Relaxed structures from a DFT study of an adatom of Au on free-standing monolayer GeS (puckered)

They can include metastable forms and reference structures, such as a clean host or a free molecule. Learned potentials proposed many of the starting structures, and made any amorphous part.

A slab (AuGe50S50, net moment 1 μB), relaxed in HSE06:
101
Lattice="17.7165 0 0 0 23.2662 0 0 0 19" pbc="T T F"
Ge 3.542 9.26 7.507
Ge 7.085 9.27 7.506
Ge 10.617 9.269 7.506
Ge 14.161 9.259 7.506
Ge 17.71 9.256 7.506
Ge 3.537 13.904 7.5
Ge 7.084 13.899 7.493
Ge 10.621 13.899 7.492
Ge 14.167 13.903 7.5
Ge 17.71 13.902 7.507
Ge 3.579 4.64 7.564
Ge 7.093 4.588 7.577
Ge 10.609 4.588 7.578
Ge 14.123 4.64 7.564
Ge 17.709 4.662 7.578
Ge 17.71 18.545 7.592
Ge 3.552 18.555 7.616
Ge 7.081 18.556 7.568
Ge 10.624 18.558 7.57
Ge 14.153 18.557 7.619
Ge 3.507 23.216 7.728
Ge 7.059 23.206 7.672
Ge 10.643 23.207 7.673
Ge 14.195 23.217 7.73
Ge 17.709 23.202 7.692
S 1.767 7.65 7.823
S 5.316 7.66 7.822
S 8.851 7.662 7.823
S 12.386 7.66 7.822
S 15.935 7.65 7.823
S 1.766 12.292 7.795
S 5.307 12.294 7.79
S 8.852 12.282 7.783
S 12.397 12.293 7.79
S 15.937 12.291 7.796
S 5.325 16.922 7.818
S 12.379 16.924 7.82
S 8.853 16.95 7.84
S 5.316 3.002 7.92
S 8.851 2.979 7.925
S 12.386 3.003 7.92
S 1.784 3.062 7.894
S 15.918 3.062 7.895
S 1.766 16.939 7.852
S 15.937 16.94 7.854
S 5.276 21.612 8.01
S 8.852 21.613 7.957
S 12.427 21.613 8.012
S 1.731 21.629 8.119
S 15.97 21.629 8.12
S 3.551 5.383 9.849
S 14.151 5.383 9.849
S 3.539 9.984 9.796
S 7.081 9.992 9.797
S 10.622 9.992 9.797
S 14.165 9.983 9.796
S 17.71 9.981 9.795
S 3.544 14.598 9.8
S 7.085 14.587 9.791
S 10.619 14.587 9.791
S 14.16 14.598 9.8
S 17.71 14.585 9.808
S 17.709 0.959 9.935
S 7.086 5.367 9.852
S 10.616 5.367 9.852
S 17.71 5.378 9.864
S 3.584 19.129 9.935
S 14.118 19.131 9.938
S 7.087 19.225 9.883
S 10.616 19.226 9.886
S 17.71 19.154 9.932
S 7.079 0.684 9.955
S 10.623 0.685 9.956
S 3.532 0.761 9.986
S 14.17 0.763 9.989
Ge 1.776 6.992 10.131
Ge 5.328 6.99 10.128
Ge 8.851 6.981 10.129
Ge 12.374 6.99 10.129
Ge 15.927 6.992 10.131
Ge 1.766 11.591 10.092
Ge 5.309 11.598 10.09
Ge 8.852 11.604 10.086
Ge 12.394 11.597 10.091
Ge 15.937 11.591 10.092
Ge 1.767 16.188 10.136
Ge 5.318 16.207 10.11
Ge 8.852 16.187 10.123
Ge 12.386 16.206 10.111
Ge 15.936 16.187 10.138
Ge 5.341 2.329 10.233
Ge 8.851 2.292 10.232
Ge 12.36 2.331 10.233
Ge 1.855 2.491 10.212
Ge 15.847 2.492 10.213
Ge 8.851 20.827 10.227
Ge 5.293 20.779 10.273
Ge 12.409 20.782 10.274
Ge 1.714 20.746 10.364
Ge 15.988 20.745 10.365
Au 17.711 22.285 11.507

A slab (AuGe50S50, charge -1), relaxed in HSE06:
101
Lattice="17.7165 0 0 0 23.2662 0 0 0 19" pbc="T T F"
Ge 7.082 9.27 7.228
Ge 10.634 9.27 7.228
Ge 7.088 13.878 7.194
Ge 10.628 13.878 7.193
Ge 0 9.253 7.28
Ge 3.537 9.254 7.258
Ge 14.18 9.254 7.258
Ge 3.521 13.944 7.284
Ge 14.196 13.944 7.284
Ge 0 13.964 7.343
Ge 7.098 4.533 7.436
Ge 10.619 4.533 7.436
Ge 3.587 4.603 7.442
Ge 14.129 4.603 7.442
S 8.858 12.23 7.432
Ge 7.09 18.494 7.38
Ge 10.627 18.494 7.38
Ge 0 4.623 7.461
S 5.278 12.299 7.49
S 12.439 12.299 7.49
S 1.768 7.644 7.605
S 15.949 7.644 7.605
S 5.315 7.659 7.574
S 8.858 7.673 7.558
S 12.402 7.659 7.574
S 1.757 12.319 7.562
S 15.959 12.319 7.562
S 5.347 16.846 7.559
S 12.37 16.846 7.559
S 8.858 16.875 7.577
Ge 3.585 18.562 7.584
Ge 14.131 18.563 7.584
Ge 7.025 23.162 7.707
Ge 10.691 23.162 7.707
S 8.858 2.946 7.848
S 1.797 3.05 7.836
S 15.92 3.05 7.836
S 1.727 17.017 7.81
S 15.989 17.017 7.81
Ge 0 18.711 7.816
S 5.32 2.978 7.859
S 12.397 2.978 7.858
S 8.858 21.606 7.948
Ge 3.454 23.134 7.871
Ge 14.263 23.134 7.871
Ge 0 23.156 7.898
S 5.261 21.576 8.115
S 12.455 21.576 8.114
S 1.714 21.616 8.474
S 16.002 21.616 8.474
S 3.544 9.998 9.533
S 7.082 10.014 9.502
S 10.635 10.014 9.502
S 14.172 9.998 9.533
S 7.1 14.486 9.49
S 10.616 14.486 9.489
S 0 9.997 9.559
S 3.561 14.58 9.59
S 14.155 14.58 9.589
S 0 5.434 9.717
S 3.567 5.445 9.692
S 7.1 5.43 9.665
S 10.617 5.43 9.665
S 14.149 5.445 9.691
Ge 8.858 11.638 9.746
S 0 14.56 9.653
S 7.137 19.066 9.72
S 10.579 19.066 9.719
Ge 1.776 11.608 9.845
Ge 5.314 11.624 9.791
Ge 12.402 11.624 9.791
Ge 15.941 11.608 9.845
Ge 8.858 16.072 9.85
Ge 1.786 7.05 9.928
Ge 15.931 7.05 9.928
Ge 5.343 7.057 9.897
Ge 8.858 7.051 9.881
Ge 12.373 7.057 9.897
Ge 5.362 16.182 9.852
Ge 12.355 16.182 9.852
S 3.706 18.877 9.882
S 14.01 18.877 9.881
S 7.088 0.713 9.965
S 10.628 0.713 9.965
S 0 1.059 10.023
Ge 1.79 16.155 10.033
Ge 15.927 16.155 10.033
S 3.548 0.847 10.064
S 14.168 0.847 10.063
Ge 8.858 2.319 10.178
Ge 5.371 2.388 10.2
Ge 12.345 2.388 10.2
Ge 1.85 2.581 10.186
Ge 15.867 2.581 10.185
S 0 19.116 10.231
Ge 8.858 20.655 10.152
Ge 5.32 20.522 10.3
Ge 12.397 20.523 10.3
Ge 1.718 20.696 10.752
Ge 15.998 20.696 10.752
Au 0 22.219 11.807

A slab (AuGe50S50, charge -1), relaxed in HSE06:
101
Lattice="17.7165 0 0 0 23.2662 0 0 0 19" pbc="T T F"
Ge 3.54 13.915 7.233
Ge 7.085 13.932 7.21
Ge 10.634 13.932 7.211
Ge 14.179 13.915 7.233
Ge 10.629 18.55 7.192
Ge 7.091 18.55 7.192
Ge 0.001 13.914 7.252
Ge 0.001 18.634 7.332
Ge 3.523 18.615 7.276
Ge 14.196 18.614 7.276
Ge 7.1 9.19 7.429
Ge 10.619 9.19 7.428
Ge 0.001 9.277 7.444
Ge 3.59 9.258 7.429
Ge 14.129 9.259 7.428
S 8.86 16.9 7.426
Ge 7.092 23.163 7.398
Ge 10.627 23.163 7.398
S 8.86 12.334 7.543
S 1.759 16.989 7.543
S 5.281 16.969 7.478
S 12.439 16.968 7.479
S 15.96 16.988 7.543
S 1.77 12.306 7.578
S 5.317 12.32 7.554
S 12.402 12.32 7.553
S 15.949 12.306 7.578
S 5.349 21.513 7.569
S 8.86 21.544 7.59
S 12.37 21.514 7.568
Ge 3.588 23.23 7.597
Ge 14.131 23.231 7.595
Ge 7.028 4.555 7.721
Ge 10.69 4.556 7.72
Ge 0.001 0.114 7.825
S 8.859 7.604 7.849
S 1.799 7.707 7.829
S 15.92 7.707 7.828
S 1.728 21.686 7.818
S 15.991 21.686 7.817
Ge 3.458 4.529 7.877
Ge 14.261 4.529 7.876
Ge 0 4.551 7.899
S 5.322 7.636 7.856
S 12.397 7.636 7.855
S 8.859 3 7.968
S 5.264 2.971 8.132
S 12.455 2.971 8.129
S 1.717 3.014 8.479
S 16.002 3.013 8.48
S 0.001 14.657 9.53
S 3.544 14.659 9.508
S 7.082 14.675 9.484
S 10.637 14.675 9.484
S 14.175 14.658 9.508
S 7.101 19.147 9.492
S 10.618 19.148 9.492
S 0.001 19.219 9.645
S 3.561 19.239 9.585
S 14.159 19.239 9.584
S 7.138 0.462 9.74
S 10.581 0.462 9.74
S 0.001 10.1 9.695
S 3.567 10.111 9.674
S 7.1 10.096 9.654
S 10.619 10.096 9.654
S 14.151 10.111 9.673
Ge 8.86 16.296 9.736
Ge 1.776 16.268 9.823
Ge 5.314 16.283 9.776
Ge 12.406 16.283 9.776
Ge 15.943 16.268 9.823
S 3.707 0.273 9.896
S 14.012 0.275 9.893
Ge 1.786 11.717 9.903
Ge 5.343 11.724 9.878
Ge 8.86 11.717 9.867
Ge 12.376 11.724 9.878
Ge 15.933 11.717 9.903
Ge 8.86 20.732 9.859
Ge 5.361 20.84 9.859
Ge 12.358 20.84 9.858
S 7.089 5.381 9.976
S 10.63 5.381 9.975
S 0.001 5.725 10.022
Ge 1.79 20.813 10.036
Ge 15.93 20.814 10.036
S 3.547 5.515 10.068
S 14.171 5.515 10.067
S 0.002 0.522 10.243
Ge 8.86 2.051 10.173
Ge 8.86 6.989 10.182
Ge 5.37 7.057 10.201
Ge 12.349 7.056 10.2
Ge 1.849 7.249 10.181
Ge 15.869 7.249 10.18
Ge 5.319 1.919 10.318
Ge 12.4 1.92 10.315
Ge 1.723 2.102 10.759
Ge 15.998 2.101 10.76
Au 0.002 3.624 11.808

A slab (AuGe50S50, charge +1), relaxed in rev-vdW-DF2:
101
Lattice="18.3517 0 0 0 21.881 0 0 0 19" pbc="T T F"
Ge 14.629 4.423 7.647
Ge 0.006 8.742 7.578
Ge 3.7 8.745 7.585
Ge 7.358 8.741 7.573
Ge 10.987 8.747 7.57
Ge 14.659 8.745 7.576
Ge 0.003 13.091 7.6
Ge 3.695 13.115 7.605
Ge 11.002 13.148 7.62
Ge 14.662 13.101 7.599
Ge 7.345 13.161 7.624
Ge 0.019 17.369 7.608
Ge 7.356 4.325 7.682
Ge 10.989 4.332 7.662
Ge 3.721 4.393 7.673
Ge 0.016 4.466 7.708
Ge 7.311 0.017 7.811
Ge 11.008 0.022 7.801
S 5.529 7.104 7.848
S 9.174 7.096 7.841
S 12.819 7.114 7.836
S 16.509 7.106 7.841
S 1.853 11.47 7.825
S 5.538 11.492 7.844
S 12.816 11.481 7.833
S 16.504 11.464 7.823
Ge 3.65 17.533 7.768
Ge 14.682 17.493 7.761
Ge 7.326 17.601 7.788
Ge 11.015 17.605 7.795
Ge 14.709 0.048 7.87
Ge 18.345 0.034 7.87
Ge 3.632 0.068 7.902
S 1.853 7.109 7.851
S 9.171 11.523 7.851
S 1.865 15.795 7.901
S 16.491 15.808 7.904
S 5.513 2.712 8.005
S 9.177 2.675 7.988
S 12.84 2.721 7.962
S 1.856 2.806 8.026
S 16.501 2.84 7.961
S 5.493 15.935 7.975
S 12.843 15.919 7.99
S 9.181 15.974 7.989
S 9.166 20.26 8.05
S 5.443 20.282 8.096
S 12.893 20.282 8.075
S 16.535 20.226 8.154
S 1.773 20.314 8.234
S 0.003 9.29 9.937
S 3.693 9.299 9.944
S 7.356 9.299 9.936
S 10.992 9.302 9.935
S 14.662 9.292 9.937
S 3.705 5.01 10.016
S 7.359 4.958 10.018
S 11 4.957 10
S 14.646 5.013 9.998
S 0 13.581 9.98
S 3.695 13.608 9.984
S 14.662 13.594 9.98
S 7.347 13.684 10
S 10.998 13.657 10.001
S 0.03 17.787 10.015
S -0.001 5.022 10.053
S 7.342 0.561 10.171
S 11.024 0.558 10.16
S 3.673 0.674 10.242
S 14.699 0.7 10.187
S 0.028 1.033 10.165
Ge 5.56 6.635 10.225
Ge 9.181 6.606 10.218
Ge 12.794 6.637 10.213
Ge 1.862 6.667 10.23
Ge 16.489 6.668 10.22
Ge 1.848 10.927 10.19
Ge 5.529 10.934 10.205
Ge 9.173 10.939 10.211
Ge 12.826 10.929 10.195
Ge 16.506 10.921 10.188
S 3.622 18.013 10.163
S 14.675 17.974 10.207
S 7.313 18.084 10.166
S 11.036 18.117 10.174
Ge 12.811 2.274 10.347
Ge 16.388 2.538 10.341
Ge 1.85 15.2 10.263
Ge 12.842 15.23 10.321
Ge 16.513 15.187 10.267
Ge 5.498 15.28 10.311
Ge 9.174 15.308 10.318
Ge 16.59 19.259 10.305
Ge 9.18 2.205 10.368
Ge 5.562 2.26 10.393
Ge 2.023 2.511 10.415
Ge 5.459 19.692 10.44
Ge 9.153 19.738 10.413
Ge 12.831 19.773 10.424
Ge 1.73 19.543 10.516
Au 17.694 21.057 11.43

A slab (AuGe50S50, net moment 1 μB), relaxed in rev-vdW-DF2:
101
Lattice="18.3517 0 0 0 21.881 0 0 0 19" pbc="T T F"
Ge 0 8.756 7.433
Ge 3.685 8.757 7.431
Ge 7.355 8.763 7.423
Ge 10.997 8.763 7.424
Ge 14.666 8.758 7.432
Ge 7.344 13.143 7.45
Ge 7.351 4.329 7.51
Ge 11.001 4.329 7.511
Ge -0.001 4.431 7.52
Ge 3.715 4.398 7.493
Ge 14.636 4.399 7.495
Ge 0 13.137 7.476
Ge 3.675 13.14 7.462
Ge 11.008 13.143 7.45
Ge 14.677 13.14 7.464
Ge -0.001 17.478 7.563
Ge 3.671 17.517 7.626
Ge 7.339 17.537 7.572
Ge 11.013 17.537 7.572
Ge 14.68 17.517 7.628
Ge -0.001 21.834 7.608
Ge 7.314 21.871 7.639
Ge 11.037 21.871 7.64
S 1.841 7.117 7.682
S 5.521 7.123 7.678
S 9.176 7.117 7.679
S 12.83 7.123 7.68
S 16.51 7.117 7.683
S 1.839 11.493 7.677
S 5.509 11.498 7.668
S 9.176 11.493 7.656
S 12.843 11.498 7.67
S 16.512 11.493 7.679
Ge 3.621 21.876 7.7
Ge 14.73 21.876 7.702
S 5.509 2.717 7.811
S 9.176 2.686 7.809
S 12.843 2.717 7.813
S 1.859 2.803 7.789
S 16.492 2.803 7.79
S 16.511 15.85 7.783
S 1.84 15.85 7.782
S 5.517 15.872 7.75
S 9.176 15.901 7.766
S 12.834 15.871 7.752
S 5.46 20.242 7.917
S 9.176 20.246 7.864
S 12.89 20.242 7.919
S 16.563 20.25 8.063
S 1.787 20.25 8.061
S 3.695 4.999 9.839
S 7.352 4.965 9.843
S 11 4.966 9.844
S 14.657 5 9.841
S 0 9.305 9.79
S 3.68 9.307 9.786
S 7.348 9.318 9.78
S 11.004 9.318 9.78
S 14.672 9.306 9.788
S 0 13.615 9.848
S 3.686 13.637 9.834
S 7.35 13.64 9.815
S 11.001 13.64 9.816
S 14.666 13.637 9.835
S 0 0.901 9.895
S 0 5 9.866
S 3.656 0.638 10.022
S 7.336 0.558 9.987
S 11.015 0.558 9.988
S 14.695 0.638 10.024
Ge 5.539 6.63 10.048
Ge 9.176 6.61 10.049
Ge 12.813 6.63 10.05
Ge 1.842 10.942 10.033
Ge 5.515 10.95 10.028
Ge 12.836 10.95 10.029
Ge 16.511 10.942 10.034
Ge 9.176 10.963 10.019
S 0 17.889 9.959
S 3.726 17.903 10.012
S 14.625 17.902 10.014
S 7.345 18.026 9.95
S 11.006 18.026 9.951
Ge 1.853 6.642 10.053
Ge 16.499 6.642 10.054
Ge 1.841 15.247 10.128
Ge 16.511 15.247 10.129
Ge 5.512 15.287 10.099
Ge 9.175 15.27 10.107
Ge 12.839 15.286 10.101
Ge 5.526 2.234 10.191
Ge 9.175 2.198 10.184
Ge 12.825 2.234 10.193
Ge 1.929 2.42 10.169
Ge 16.422 2.42 10.17
Ge 9.175 19.67 10.211
Ge 5.492 19.619 10.257
Ge 12.859 19.618 10.259
Ge 1.777 19.509 10.386
Ge 16.573 19.508 10.388
Au -0.001 20.973 11.577

A slab (AuGe50S50, charge -1), relaxed in rev-vdW-DF2:
101
Lattice="18.3517 0 0 0 21.881 0 0 0 19" pbc="T T F"
Ge 0 4.297 7.059
Ge 0 0.038 7.175
Ge 3.628 4.303 7.207
Ge 14.725 4.303 7.207
Ge 0.001 8.752 7.222
Ge 3.67 8.757 7.238
Ge 14.682 8.757 7.238
Ge 7.312 4.336 7.279
Ge 11.04 4.336 7.279
Ge 7.338 8.743 7.26
Ge 11.015 8.743 7.26
Ge 0 13.16 7.252
Ge 3.674 13.157 7.259
Ge 7.342 13.161 7.274
Ge 11.01 13.161 7.274
Ge 14.679 13.157 7.259
Ge 7.339 17.533 7.284
Ge 11.013 17.533 7.284
Ge 0 17.552 7.275
Ge 3.67 17.551 7.277
Ge 14.682 17.551 7.277
Ge 7.345 21.867 7.281
Ge 11.008 21.867 7.281
Ge 3.659 0.052 7.374
Ge 14.693 0.051 7.372
S 1.808 2.702 7.392
S 16.545 2.702 7.392
S 5.491 2.687 7.524
S 9.176 2.727 7.517
S 12.862 2.687 7.523
S 1.843 7.128 7.452
S 5.503 7.116 7.487
S 9.176 7.103 7.491
S 12.85 7.116 7.486
S 16.51 7.128 7.452
S 1.835 11.519 7.476
S 5.508 11.515 7.491
S 9.176 11.519 7.501
S 12.844 11.515 7.491
S 16.518 11.519 7.476
S 1.837 15.901 7.491
S 5.496 15.893 7.502
S 9.176 15.875 7.489
S 12.856 15.893 7.502
S 16.515 15.901 7.491
S 5.516 20.242 7.501
S 9.176 20.22 7.515
S 12.836 20.242 7.501
S 1.838 20.265 7.494
S 16.514 20.265 7.494
S 0 0.536 9.523
S 0.001 4.895 9.453
S 7.352 0.53 9.64
S 11 0.53 9.64
S 3.64 4.888 9.575
S 7.328 4.922 9.624
S 11.024 4.922 9.624
S 14.713 4.889 9.575
S 0 9.313 9.581
S 3.664 9.315 9.596
S 7.339 9.309 9.612
S 11.013 9.309 9.612
S 14.688 9.315 9.596
S 0 13.707 9.607
S 3.664 13.698 9.613
S 7.336 13.706 9.627
S 11.016 13.705 9.627
S 14.688 13.698 9.613
S 7.339 18.045 9.637
S 11.013 18.044 9.637
S 0 18.07 9.624
S 3.662 18.093 9.632
S 14.69 18.093 9.631
S 3.693 0.474 9.739
S 14.66 0.474 9.737
Ge 1.807 6.513 9.807
Ge 5.462 6.532 9.838
Ge 12.891 6.532 9.838
Ge 16.546 6.513 9.807
Ge 9.176 6.553 9.845
Ge 1.829 10.949 9.829
Ge 5.498 10.948 9.841
Ge 12.854 10.948 9.841
Ge 16.524 10.949 9.829
Ge 1.834 15.348 9.842
Ge 16.518 15.348 9.842
Ge 9.176 15.354 9.844
Ge 5.478 2.135 9.893
Ge 12.874 2.135 9.893
Ge 9.176 2.17 9.872
Ge 9.176 10.946 9.85
Ge 5.498 15.344 9.853
Ge 12.854 15.343 9.853
Ge 1.821 19.74 9.852
Ge 5.5 19.731 9.858
Ge 9.176 19.675 9.871
Ge 12.852 19.731 9.858
Ge 16.53 19.74 9.852
Ge 1.72 2.22 9.974
Ge 16.63 2.22 9.972
Au 0 2.672 11.941
